Relaxed surfaces of AlGeAgSe4 (I-4)

Miller indices refer to the conventional cell with roughly a = 5.6 Å, c = 11.0 Å. A slab's termination, or an adsorbate's site, needn't be the most stable one. Unless it was free, the lattice is the bulk crystal's, which may come from another functional.

A (001) slab (4 Ag, 4 Al, 4 Ge and 16 Se atoms), relaxed in r2SCAN+rVV10:
28
Lattice="7.612 0 0 0 7.612 0 0 0 26.404" pbc="T T F"
Ag 5.709 5.709 8.011
Se 3.837 1.9 8.694
Se 7.581 1.906 8.694
Se 3.436 5.653 8.78
Se 0.37 5.765 8.78
Al 3.781 0.047 10.2
Ge 0.018 0.104 10.199
Ge 3.788 3.702 10.199
Al 0.025 3.759 10.2
Se 5.684 3.999 11.626
Se 5.734 7.419 11.626
Se 1.876 0.208 11.695
Se 1.93 3.598 11.695
Ag 5.709 1.903 13.202
Ag 1.903 5.709 13.202
Se 4.014 5.736 14.709
Se 7.404 5.682 14.709
Se 0.193 1.928 14.778
Se 3.613 1.878 14.778
Al 3.853 3.831 16.204
Ge 7.508 3.824 16.205
Ge 3.91 7.594 16.205
Al 7.565 7.587 16.204
Se 1.847 4.176 17.624
Se 1.959 7.242 17.624
Se 5.712 0.031 17.71
Se 5.706 3.775 17.71
Ag 1.903 1.903 18.393

A (001) slab with O added as an adsorbate (4 Ag, 4 Al, 4 Ge, 1 O and 16 Se atoms), relaxed in r2SCAN+rVV10 with the first 19 atoms held:
29
Lattice="7.612 0 0 0 7.612 0 0 0 26.404" pbc="T T F"
Ag 5.709 5.709 6.761
Se 3.837 1.9 7.444
Se 7.581 1.906 7.444
Se 3.436 5.653 7.53
Se 0.37 5.765 7.53
Al 3.781 0.047 8.95
Ge 0.018 0.104 8.949
Ge 3.788 3.702 8.949
Al 0.025 3.759 8.95
Se 1.876 0.208 10.445
Se 1.93 3.598 10.445
Se 5.684 3.999 10.376
Se 5.734 7.419 10.376
Ag 5.709 1.903 11.952
Ag 1.903 5.709 11.952
Se 0.193 1.928 13.528
Se 3.613 1.878 13.528
Se 4.014 5.736 13.459
Se 7.404 5.682 13.459
Ge 3.932 0.002 14.888
Ge 7.462 3.824 14.942
Al 3.717 3.825 14.983
Al 7.55 7.563 15.011
O 5.714 0.177 15.5
Se 5.612 3.781 16.436
Se 1.717 3.973 16.447
Se 2.208 7.398 16.403
Ag 0.504 1.8 17.162
Se 6.415 7.461 17.257

A (001) slab with S added as an adsorbate (4 Ag, 4 Al, 4 Ge, 1 S and 16 Se atoms), relaxed in r2SCAN+rVV10 with the first 19 atoms held:
29
Lattice="7.612 0 0 0 7.612 0 0 0 26.404" pbc="T T F"
Ag 5.709 5.709 6.761
Se 3.837 1.9 7.444
Se 7.581 1.906 7.444
Se 3.436 5.653 7.53
Se 0.37 5.765 7.53
Al 3.781 0.047 8.95
Ge 0.018 0.104 8.949
Ge 3.788 3.702 8.949
Al 0.025 3.759 8.95
Se 1.876 0.208 10.445
Se 1.93 3.598 10.445
Se 5.684 3.999 10.376
Se 5.734 7.419 10.376
Ag 5.709 1.903 11.952
Ag 1.903 5.709 11.952
Se 0.193 1.928 13.528
Se 3.613 1.878 13.528
Se 4.014 5.736 13.459
Se 7.404 5.682 13.459
Ge 0.14 3.801 14.817
Al 3.922 3.801 14.916
Ge 3.763 0.02 14.985
Al 7.324 7.323 15.278
Se 5.492 0.97 16.357
Se 5.923 3.742 16.439
Se 2.002 4.202 16.361
Se 1.876 7.247 16.47
S 6.184 5.978 16.863
Ag 1.925 1.935 17.142

A (001) slab (4 Ag, 4 Al, 4 Ge and 16 Se atoms), relaxed in r2SCAN+rVV10 with the first 19 atoms held:
28
Lattice="7.612 0 0 0 7.612 0 0 0 26.404" pbc="T T F"
Ag 5.709 5.709 6.761
Se 3.837 1.9 7.444
Se 7.581 1.906 7.444
Se 3.436 5.653 7.53
Se 0.37 5.765 7.53
Al 3.781 0.047 8.95
Ge 0.018 0.104 8.949
Ge 3.788 3.702 8.949
Al 0.025 3.759 8.95
Se 1.876 0.208 10.445
Se 1.93 3.598 10.445
Se 5.684 3.999 10.376
Se 5.734 7.419 10.376
Ag 5.709 1.903 11.952
Ag 1.903 5.709 11.952
Se 0.193 1.928 13.528
Se 3.613 1.878 13.528
Se 4.014 5.736 13.459
Se 7.404 5.682 13.459
Al 3.791 3.862 14.939
Ge 3.814 7.567 14.945
Al 7.582 0.002 14.977
Ge 7.561 3.799 14.985
Se 1.872 4.014 16.432
Se 1.941 7.499 16.437
Se 5.663 3.86 16.463
Se 5.648 7.607 16.455
Ag 3.576 1.989 17.042
